Relaxed structures: P-3m1 MgO2H2(0001) on R-3m RbLaO2(0001)

8 cells of MgO2H2(0001) on 6 of RbLaO2(0001), with [11-20] along [1-100]; the film is strained by +3.3% and +3.3% in the plane and −1.0% along its normal. The learned potential PET-MAD placed the film on the substrate, for up to three pairs of terminations. DFT then relaxed up to 6 Å on each side of the interface, with the rest of the substrate held and the rest of the film rigid, and the same atoms of each slab alone.

The interface (64 H, 18 La, 32 Mg, 100 O and 18 Rb atoms), relaxed in r2SCAN+rVV10:
232
Lattice="-5.5835 -3.2237 0 5.5835 -9.671 0 0 0 51.84" pbc="T T F"
Rb 1.665 -9.785 6.805
Rb -0.196 -6.561 6.805
Rb -2.057 -3.338 6.805
O 3.605 -10.812 8.574
O 1.744 -7.588 8.574
O -0.117 -4.365 8.574
O 0.052 -10.715 8.765
O -1.809 -7.491 8.765
O -3.67 -4.267 8.765
La 3.72 -8.594 9.699
La 1.859 -5.37 9.699
La -0.002 -2.147 9.699
La 1.842 -11.828 9.932
La -0.02 -8.604 9.932
La -1.881 -5.38 9.932
O 3.656 -6.487 10.992
O 1.795 -3.263 10.992
O -0.067 -0.04 10.992
O 1.901 -9.647 11.074
O 0.04 -6.423 11.074
O -1.821 -3.199 11.074
Rb 0 -10.745 13.045
Rb -1.861 -7.522 13.045
Rb 1.861 -7.522 13.045
Rb -3.722 -4.298 13.045
Rb 0 -4.298 13.045
Rb -1.861 -1.075 13.045
O 0 -8.596 15.099
O 3.722 -8.596 15.099
O -1.861 -5.373 15.099
O 1.861 -5.373 15.099
O -3.722 -2.149 15.099
O 0 -2.149 15.099
La 1.861 -9.671 16.29
La 0 -6.447 16.29
La 3.722 -6.447 16.29
La -1.861 -3.224 16.29
La 1.861 -3.224 16.29
La 0 0 16.29
O 0 -10.745 17.482
O -1.861 -7.522 17.482
O 1.861 -7.522 17.482
O -3.722 -4.298 17.482
O 0 -4.298 17.482
O -1.861 -1.075 17.482
Rb 0 -8.596 19.535
Rb 3.722 -8.596 19.535
Rb -1.861 -5.373 19.535
Rb 1.861 -5.373 19.535
Rb -3.722 -2.149 19.535
Rb 0 -2.149 19.535
O 1.82 -9.715 21.531
O -0.047 -6.469 21.527
O -1.794 -9.648 21.596
O -3.677 -6.403 21.619
O -1.919 -3.26 21.557
O -5.532 -3.214 21.624
La 1.878 -7.524 22.616
La 0.006 -4.297 22.663
La -1.859 -1.079 22.671
La -0.022 -10.759 22.882
La -1.861 -7.53 22.889
La -3.753 -4.324 22.882
O 3.645 -8.629 23.846
O 1.827 -5.413 23.809
O -0.082 -2.204 23.881
O 1.931 -11.765 24.03
O 0.114 -8.537 24.009
O -1.742 -5.341 24.046
Rb 1.987 -9.587 25.699
Rb 0.325 -6.362 25.686
Rb -1.848 -3.189 25.69
H -0.871 -9.569 27.405
H 4.913 -9.585 27.41
H 1.797 -11.516 27.457
H 2.292 -7.674 27.467
H -3.649 -4.86 27.476
H 2.124 -4.633 27.486
H -1.238 -6.272 27.584
H -0.261 -3.064 27.59
O 2.003 -11.244 28.354
O -0.796 -9.56 28.364
O 4.826 -9.575 28.368
O 2.038 -7.916 28.358
O -3.562 -4.754 28.427
O 2.017 -4.713 28.437
O -0.688 -3.117 28.446
O -0.843 -6.319 28.455
Mg 2.96 -9.564 29.331
Mg 0.135 -7.951 29.346
Mg 0.146 -11.179 29.384
Mg 2.953 -6.33 29.444
Mg -2.632 -3.125 29.4
Mg -2.656 -6.343 29.526
Mg 0.154 -4.726 29.456
Mg 0.165 -1.492 29.465
O 1.101 -9.553 30.34
O 3.886 -7.964 30.411
O 1.067 -6.353 30.412
O -4.499 -3.112 30.444
O -1.728 -1.493 30.394
O -1.697 -7.975 30.468
O -1.717 -4.695 30.469
O 1.093 -3.118 30.516
H 1.126 -9.511 31.301
H -1.638 -8.009 31.428
H 3.895 -8.014 31.372
H 1.007 -6.375 31.372
H -1.718 -4.613 31.428
H -4.482 -3.121 31.406
H -1.79 -1.479 31.355
H 1.11 -3.155 31.478
H 1.973 -11.171 32
H -0.764 -9.605 32
H 4.825 -9.587 32
H 2.036 -7.919 32
H -0.834 -6.312 32.002
H 2.041 -4.763 32
H -3.576 -4.748 32
H -0.747 -3.069 32.001
O 2.015 -11.175 32.962
O -0.777 -9.563 32.962
O 4.807 -9.563 32.962
O 2.015 -7.951 32.962
O -0.777 -6.34 32.962
O -3.568 -4.728 32.962
O 2.015 -4.728 32.962
O -0.777 -3.116 32.962
Mg 0.154 -11.176 33.975
Mg 2.946 -9.564 33.975
Mg 0.154 -7.952 33.975
Mg -2.638 -6.34 33.975
Mg 2.946 -6.34 33.975
Mg 0.154 -4.729 33.975
Mg -2.638 -3.117 33.975
Mg 0.154 -1.505 33.975
O 1.083 -9.565 34.989
O -1.709 -7.953 34.989
O 3.875 -7.953 34.989
O 1.083 -6.341 34.989
O -1.708 -4.729 34.989
O -4.5 -3.117 34.989
O 1.083 -3.117 34.989
O -1.709 -1.505 34.989
H 1.084 -9.566 35.955
H -1.707 -7.954 35.955
H 3.876 -7.954 35.955
H 1.084 -6.342 35.955
H -1.707 -4.73 35.955
H -4.499 -3.118 35.955
H 1.084 -3.118 35.955
H -1.707 -1.507 35.955
H 2.016 -11.177 36.523
H -0.776 -9.565 36.523
H 4.808 -9.565 36.523
H 2.016 -7.953 36.523
H -0.776 -6.341 36.523
H -3.568 -4.729 36.523
H 2.016 -4.729 36.523
H -0.776 -3.118 36.523
O 2.015 -11.175 37.489
O -0.777 -9.563 37.489
O 4.807 -9.563 37.489
O 2.015 -7.951 37.489
O -0.777 -6.34 37.489
O -3.568 -4.728 37.489
O 2.015 -4.728 37.489
O -0.777 -3.116 37.489
Mg 0.154 -11.176 38.503
Mg 2.946 -9.564 38.503
Mg 0.154 -7.952 38.503
Mg -2.638 -6.34 38.503
Mg 2.946 -6.34 38.503
Mg 0.154 -4.729 38.503
Mg -2.638 -3.117 38.503
Mg 0.154 -1.505 38.503
O 1.083 -9.565 39.516
O -1.709 -7.953 39.516
O 3.875 -7.953 39.516
O 1.083 -6.341 39.516
O -1.708 -4.729 39.516
O -4.5 -3.117 39.516
O 1.083 -3.117 39.516
O -1.709 -1.505 39.516
H 1.084 -9.566 40.482
H -1.707 -7.954 40.482
H 3.876 -7.954 40.482
H 1.084 -6.342 40.482
H -1.707 -4.73 40.482
H -4.499 -3.118 40.482
H 1.084 -3.118 40.482
H -1.707 -1.507 40.482
H 2.016 -11.177 41.106
H -0.775 -9.565 41.106
H 4.808 -9.565 41.106
H 2.016 -7.953 41.106
H -0.775 -6.341 41.106
H -3.567 -4.729 41.106
H 2.016 -4.729 41.106
H -0.775 -3.118 41.106
O 2.019 -11.174 42.067
O -0.772 -9.562 42.067
O 4.811 -9.562 42.067
O 2.019 -7.951 42.067
O -0.773 -6.339 42.067
O -3.564 -4.727 42.067
O 2.019 -4.727 42.067
O -0.772 -3.115 42.067
Mg 0.156 -11.174 43.088
Mg 2.948 -9.562 43.088
Mg 0.156 -7.95 43.088
Mg -2.636 -6.338 43.088
Mg 2.948 -6.338 43.088
Mg 0.156 -4.727 43.088
Mg -2.636 -3.115 43.088
Mg 0.156 -1.503 43.088
O 1.086 -9.562 44.086
O -1.705 -7.951 44.086
O 3.878 -7.951 44.086
O 1.086 -6.339 44.086
O -1.705 -4.727 44.086
O -4.497 -3.115 44.086
O 1.086 -3.115 44.086
O -1.705 -1.503 44.086
H 1.093 -9.569 45.043
H -1.699 -7.958 45.043
H 3.884 -7.958 45.043
H 1.092 -6.346 45.043
H -1.699 -4.734 45.043
H -4.491 -3.122 45.043
H 1.093 -3.122 45.043
H -1.699 -1.51 45.043

The strained slab of P-3m1 MgO2H2(0001) alone (64 H, 32 Mg and 64 O atoms), relaxed in r2SCAN+rVV10:
160
Lattice="-5.5835 -3.2237 0 5.5835 -9.671 0 0 0 30.72" pbc="T T F"
H 2.014 -11.179 6.556
H -0.778 -9.567 6.556
H 4.805 -9.567 6.556
H 2.014 -7.955 6.556
H -0.778 -6.343 6.556
H -3.57 -4.732 6.556
H 2.014 -4.732 6.556
H -0.778 -3.12 6.556
O 2.013 -11.178 7.514
O -0.779 -9.566 7.514
O 4.804 -9.566 7.514
O 2.013 -7.954 7.514
O -0.779 -6.342 7.514
O -3.571 -4.73 7.514
O 2.013 -4.73 7.514
O -0.779 -3.118 7.514
Mg 0.151 -11.178 8.521
Mg 2.943 -9.566 8.521
Mg 0.151 -7.954 8.521
Mg -2.64 -6.342 8.521
Mg 2.943 -6.342 8.521
Mg 0.151 -4.73 8.521
Mg -2.64 -3.118 8.521
Mg 0.151 -1.507 8.521
O 1.082 -9.566 9.539
O -1.71 -7.954 9.539
O 3.874 -7.954 9.539
O 1.082 -6.342 9.539
O -1.71 -4.73 9.539
O -4.502 -3.118 9.539
O 1.082 -3.118 9.539
O -1.71 -1.506 9.539
H 1.081 -9.566 10.501
H -1.711 -7.954 10.501
H 3.873 -7.954 10.501
H 1.081 -6.342 10.501
H -1.711 -4.73 10.501
H -4.503 -3.118 10.501
H 1.081 -3.118 10.501
H -1.711 -1.506 10.501
H 2.012 -11.176 11.121
H -0.78 -9.564 11.121
H 4.804 -9.564 11.121
H 2.012 -7.952 11.121
H -0.779 -6.34 11.121
H -3.571 -4.729 11.121
H 2.012 -4.729 11.121
H -0.78 -3.117 11.121
O 2.014 -11.175 12.083
O -0.778 -9.563 12.083
O 4.806 -9.563 12.083
O 2.014 -7.951 12.083
O -0.778 -6.339 12.083
O -3.57 -4.728 12.083
O 2.014 -4.728 12.083
O -0.778 -3.116 12.083
Mg 0.153 -11.176 13.096
Mg 2.945 -9.564 13.096
Mg 0.153 -7.952 13.096
Mg -2.639 -6.34 13.096
Mg 2.945 -6.34 13.096
Mg 0.153 -4.728 13.096
Mg -2.639 -3.116 13.096
Mg 0.153 -1.505 13.096
O 1.082 -9.564 14.11
O -1.71 -7.952 14.11
O 3.874 -7.952 14.11
O 1.082 -6.341 14.11
O -1.71 -4.729 14.11
O -4.502 -3.117 14.11
O 1.082 -3.117 14.11
O -1.71 -1.505 14.11
H 1.083 -9.565 15.076
H -1.709 -7.954 15.076
H 3.875 -7.954 15.076
H 1.083 -6.342 15.076
H -1.709 -4.73 15.076
H -4.5 -3.118 15.076
H 1.083 -3.118 15.076
H -1.709 -1.506 15.076
H 2.015 -11.176 15.645
H -0.777 -9.565 15.645
H 4.806 -9.565 15.645
H 2.015 -7.953 15.645
H -0.777 -6.341 15.645
H -3.569 -4.729 15.645
H 2.015 -4.729 15.645
H -0.777 -3.117 15.645
O 2.014 -11.175 16.611
O -0.778 -9.563 16.611
O 4.806 -9.563 16.611
O 2.014 -7.951 16.611
O -0.778 -6.339 16.611
O -3.57 -4.728 16.611
O 2.014 -4.728 16.611
O -0.778 -3.116 16.611
Mg 0.153 -11.176 17.624
Mg 2.945 -9.564 17.624
Mg 0.153 -7.952 17.624
Mg -2.639 -6.34 17.624
Mg 2.945 -6.34 17.624
Mg 0.153 -4.728 17.624
Mg -2.639 -3.116 17.624
Mg 0.153 -1.505 17.624
O 1.082 -9.564 18.638
O -1.71 -7.952 18.638
O 3.874 -7.952 18.638
O 1.082 -6.341 18.638
O -1.71 -4.729 18.638
O -4.502 -3.117 18.638
O 1.082 -3.117 18.638
O -1.71 -1.505 18.638
H 1.083 -9.565 19.604
H -1.709 -7.954 19.604
H 3.875 -7.954 19.604
H 1.083 -6.342 19.604
H -1.709 -4.73 19.604
H -4.5 -3.118 19.604
H 1.083 -3.118 19.604
H -1.709 -1.506 19.604
H 2.015 -11.176 20.228
H -0.777 -9.565 20.228
H 4.807 -9.565 20.228
H 2.015 -7.953 20.228
H -0.777 -6.341 20.228
H -3.568 -4.729 20.228
H 2.015 -4.729 20.228
H -0.777 -3.117 20.228
O 2.018 -11.174 21.188
O -0.774 -9.562 21.188
O 4.81 -9.562 21.188
O 2.018 -7.95 21.188
O -0.774 -6.339 21.188
O -3.566 -4.727 21.188
O 2.018 -4.727 21.188
O -0.774 -3.115 21.188
Mg 0.155 -11.174 22.209
Mg 2.946 -9.562 22.209
Mg 0.155 -7.95 22.209
Mg -2.637 -6.338 22.209
Mg 2.946 -6.338 22.209
Mg 0.155 -4.726 22.209
Mg -2.637 -3.114 22.209
Mg 0.155 -1.503 22.209
O 1.085 -9.562 23.208
O -1.707 -7.95 23.208
O 3.877 -7.95 23.208
O 1.085 -6.338 23.208
O -1.707 -4.727 23.208
O -4.498 -3.115 23.208
O 1.085 -3.115 23.208
O -1.707 -1.503 23.208
H 1.091 -9.569 24.164
H -1.701 -7.957 24.164
H 3.883 -7.957 24.164
H 1.091 -6.346 24.164
H -1.701 -4.734 24.164
H -4.492 -3.122 24.164
H 1.091 -3.122 24.164
H -1.701 -1.51 24.164
